Relaxed structures from a DFT study of cyclo[CCCCH(O)CHCH] adsorbed on Mo(321)

They can include metastable forms and reference structures, such as a clean host or a free molecule. Learned potentials proposed many of the starting structures, and made any amorphous part.

A slab (C6H3Mo66O), relaxed in rev-vdW-DF2 with the first 30 atoms held:
76
Lattice="9.9571 0 0 -1.9914 11.1768 0 0 0 25" pbc="T T F"
Mo 0 0 6
Mo 7.966 1.863 6
Mo 5.974 3.726 6
Mo 3.983 5.588 6
Mo 1.991 7.451 6
Mo 0 9.314 6
Mo 2.987 0.532 6.841
Mo 0.996 2.395 6.841
Mo 8.961 4.258 6.841
Mo 6.97 6.121 6.841
Mo 4.978 7.983 6.841
Mo 2.987 9.846 6.841
Mo 5.974 1.065 7.683
Mo 3.983 2.927 7.683
Mo 1.991 4.79 7.683
Mo 0 6.653 7.683
Mo 7.966 8.516 7.683
Mo 5.974 10.379 7.683
Mo 8.961 1.597 8.525
Mo 6.97 3.46 8.525
Mo 4.978 5.322 8.525
Mo 2.987 7.185 8.525
Mo 0.996 9.048 8.525
Mo -0.996 10.911 8.525
Mo 3.983 0.266 9.366
Mo 1.991 2.129 9.366
Mo 0 3.992 9.366
Mo 7.966 5.854 9.366
Mo 5.974 7.717 9.366
Mo 3.983 9.58 9.366
Mo 6.991 0.789 10.208
Mo 4.987 2.655 10.204
Mo 3.003 4.519 10.225
Mo 1.017 6.385 10.213
Mo -0.984 8.245 10.208
Mo 6.983 10.12 10.211
Mo 0.029 1.334 11.085
Mo 8.009 3.192 11.073
Mo 6.013 5.036 11.077
Mo 4.017 6.89 11.078
Mo 2.022 8.746 11.066
Mo 0.026 10.617 11.055
Mo 2.988 1.858 11.879
Mo 1.045 3.736 11.888
Mo -0.938 5.575 11.9
Mo 7.003 7.462 11.896
Mo 4.996 9.306 11.919
Mo 3.001 11.134 11.864
Mo 5.94 2.309 12.67
Mo 8.025 0.493 12.782
Mo 4.027 4.231 12.846
Mo 2.016 6.09 12.799
Mo 0.017 7.949 12.753
Mo 7.978 9.843 12.759
Mo 1.024 1.094 13.456
Mo 4.92 6.769 13.506
Mo 2.925 8.55 13.508
Mo 0.979 10.352 13.485
Mo 8.911 2.917 13.594
Mo 6.897 4.97 13.556
Mo 0.019 5.28 14.216
Mo 7.926 7.209 14.238
Mo 5.938 9.018 14.234
Mo 3.858 1.454 14.279
Mo 3.943 11.004 14.32
C 6.886 3.06 14.442
Mo 1.995 3.459 14.366
C 5.502 3.474 14.576
C 7.517 1.837 14.88
O 3.435 2.849 15.796
C 6.822 1.125 15.911
C 4.899 2.93 15.88
C 5.409 1.454 16.111
H 7.345 0.452 16.599
H 5.147 3.579 16.743
H 4.937 1.014 16.997

A slab (C6H3Mo66O), relaxed in rev-vdW-DF2 with the first 30 atoms held:
76
Lattice="9.9571 0 0 -1.9914 11.1768 0 0 0 25" pbc="T T F"
Mo 0 0 6
Mo 7.966 1.863 6
Mo 5.974 3.726 6
Mo 3.983 5.588 6
Mo 1.991 7.451 6
Mo 0 9.314 6
Mo 2.987 0.532 6.841
Mo 0.996 2.395 6.841
Mo 8.961 4.258 6.841
Mo 6.97 6.121 6.841
Mo 4.978 7.983 6.841
Mo 2.987 9.846 6.841
Mo 5.974 1.065 7.683
Mo 3.983 2.927 7.683
Mo 1.991 4.79 7.683
Mo 0 6.653 7.683
Mo 7.966 8.516 7.683
Mo 5.974 10.379 7.683
Mo 8.961 1.597 8.525
Mo 6.97 3.46 8.525
Mo 4.978 5.322 8.525
Mo 2.987 7.185 8.525
Mo 0.996 9.048 8.525
Mo -0.996 10.911 8.525
Mo 3.983 0.266 9.366
Mo 1.991 2.129 9.366
Mo 0 3.992 9.366
Mo 7.966 5.854 9.366
Mo 5.974 7.717 9.366
Mo 3.983 9.58 9.366
Mo 6.984 0.798 10.209
Mo 4.984 2.657 10.22
Mo 3.002 4.506 10.2
Mo 1.008 6.385 10.223
Mo -0.97 8.245 10.207
Mo 7.002 10.113 10.227
Mo 5.997 5.031 11.048
Mo 0.042 1.316 11.077
Mo 7.994 3.163 11.057
Mo 4.027 6.9 11.064
Mo 2.038 8.781 11.077
Mo 0.041 10.606 11.108
Mo 3.005 1.838 11.939
Mo 1.01 3.717 11.93
Mo 8.946 5.573 11.86
Mo 6.987 7.45 11.869
Mo 5.036 9.32 11.873
Mo 3.035 11.164 11.902
Mo 2.074 6.072 12.73
Mo 7.984 0.531 12.764
Mo 5.978 2.389 12.763
Mo 3.971 4.244 12.78
Mo -0.015 7.918 12.789
Mo 7.97 9.839 12.759
Mo 0.939 1.175 13.518
Mo 8.895 2.943 13.488
Mo 6.93 4.786 13.457
Mo 5.054 6.659 13.462
Mo 2.998 8.521 13.514
Mo 0.897 10.459 13.687
Mo 3.937 1.586 14.242
Mo 5.935 9.061 14.202
Mo 3.986 10.9 14.213
Mo 1.961 3.573 14.32
Mo -0.232 5.288 14.295
Mo 8 7.237 14.387
C 1.554 7.092 14.588
C 1.15 8.483 14.553
C -0.036 9.055 15.071
O 1.223 4.952 15.771
C 1.142 6.416 15.898
C -0.794 8.21 15.971
C -0.369 6.784 16.136
H -1.438 8.659 16.735
H 1.78 6.719 16.751
H -0.764 6.302 17.038

A slab (C6H3Mo66O), relaxed in rev-vdW-DF2 with the first 30 atoms held:
76
Lattice="9.9571 0 0 -1.9914 11.1768 0 0 0 25" pbc="T T F"
Mo 0 0 6
Mo 7.966 1.863 6
Mo 5.974 3.726 6
Mo 3.983 5.588 6
Mo 1.991 7.451 6
Mo 0 9.314 6
Mo 2.987 0.532 6.841
Mo 0.996 2.395 6.841
Mo 8.961 4.258 6.841
Mo 6.97 6.121 6.841
Mo 4.978 7.983 6.841
Mo 2.987 9.846 6.841
Mo 5.974 1.065 7.683
Mo 3.983 2.927 7.683
Mo 1.991 4.79 7.683
Mo 0 6.653 7.683
Mo 7.966 8.516 7.683
Mo 5.974 10.379 7.683
Mo 8.961 1.597 8.525
Mo 6.97 3.46 8.525
Mo 4.978 5.322 8.525
Mo 2.987 7.185 8.525
Mo 0.996 9.048 8.525
Mo -0.996 10.911 8.525
Mo 3.983 0.266 9.366
Mo 1.991 2.129 9.366
Mo 0 3.992 9.366
Mo 7.966 5.854 9.366
Mo 5.974 7.717 9.366
Mo 3.983 9.58 9.366
Mo 6.982 0.791 10.22
Mo 4.996 2.655 10.224
Mo 3.007 4.524 10.221
Mo 1.013 6.373 10.179
Mo -0.988 8.248 10.221
Mo 6.988 10.112 10.217
Mo 2.021 8.752 11.022
Mo 0.038 1.306 11.075
Mo 8 3.163 11.067
Mo 6.015 5.042 11.063
Mo 4.025 6.927 11.088
Mo 0.038 10.627 11.081
Mo 3.019 1.839 11.92
Mo 1.039 3.693 11.893
Mo -0.978 5.566 11.874
Mo 7.013 7.451 11.872
Mo 5.034 9.289 11.918
Mo 3.011 11.125 11.941
Mo 1.997 6.102 12.729
Mo 0.009 7.97 12.688
Mo 7.979 0.51 12.776
Mo 5.992 2.383 12.77
Mo 4.041 4.241 12.796
Mo 7.972 9.841 12.789
Mo 0.976 1.099 13.516
Mo 8.948 2.918 13.503
Mo 6.997 4.813 13.471
Mo 0.939 10.431 13.509
Mo 5.061 6.62 13.561
Mo 2.878 8.555 13.661
Mo -0.068 5.232 14.24
Mo 5.989 9.014 14.217
Mo 3.923 10.95 14.248
Mo 3.935 1.596 14.252
Mo 1.991 3.526 14.266
Mo 8.082 7.22 14.294
C 3.19 6.263 14.632
C 1.89 5.803 15.024
C 3.928 7.37 15.216
O -0.285 6.728 15.678
C 1.719 8.261 15.719
C 1.154 6.852 15.917
C 3.154 8.379 15.889
H 1.103 9.044 16.18
H 3.606 9.183 16.484
H 1.279 6.57 16.981
